Relaxed surfaces of Br2Be9Se2Te6 (Pmm2)

Miller indices refer to the conventional cell with roughly a = 3.9 Å, b = 3.9 Å, c = 27.4 Å. A slab's termination, or an adsorbate's site, needn't be the most stable one. Unless it was free, the lattice is the bulk crystal's, which may come from another functional.

A (001) slab (9 Be, 2 Br, 2 Se and 6 Te atoms), relaxed in r2SCAN+rVV10 with the first 11 atoms held:
19
Lattice="3.8699 0 0 0 3.8738 0 0 0 38.8119" pbc="T T F"
Se 0 1.937 11.976
Be 0 0 13.194
Te 1.935 0 14.642
Be 1.935 1.937 16.077
Te 0 1.937 17.518
Be 0 0 18.957
Te 1.935 0 20.398
Be 1.935 1.937 21.837
Te 0 1.937 23.277
Be 0 0 24.716
Te 1.935 0 26.156
Br 0 1.937 7.122
Be 0 0 8.336
Se 1.935 0 9.54
Be 1.935 1.937 10.756
Be 1.935 1.937 27.594
Te 0 1.937 29.03
Be 0 0 30.465
Br 1.935 0 31.687

A (001) slab (18 Be, 4 Br, 4 Se and 12 Te atoms), relaxed in r2SCAN+rVV10 with the first 21 atoms held:
38
Lattice="3.8699 0 0 0 3.8738 0 0 0 66.1709" pbc="T T F"
Be 0 0 18.957
Te 1.935 0 20.398
Be 1.935 1.937 21.837
Te 0 1.937 23.277
Be 0 0 24.716
Te 1.935 0 26.156
Be 1.935 1.937 27.596
Te 0 1.937 29.033
Be 0 0 30.465
Br 1.935 0 31.682
Br 0 1.937 34.489
Be 0 0 35.699
Se 1.935 0 36.9
Be 1.935 1.937 38.115
Se 0 1.937 39.335
Be 0 0 40.553
Te 1.935 0 42.001
Be 1.935 1.937 43.436
Te 0 1.937 44.877
Be 0 0 46.316
Te 1.935 0 47.757
Br 0 1.937 7.122
Be 0 0 8.336
Se 1.935 0 9.54
Be 1.935 1.937 10.756
Se 0 1.937 11.976
Be 0 0 13.194
Te 1.935 0 14.642
Be 1.935 1.937 16.077
Te 0 1.937 17.518
Be 1.935 1.937 49.196
Te 0 1.937 50.636
Be 0 0 52.075
Te 1.935 0 53.515
Be 1.935 1.937 54.953
Te 0 1.937 56.389
Be 0 0 57.824
Br 1.935 0 59.046
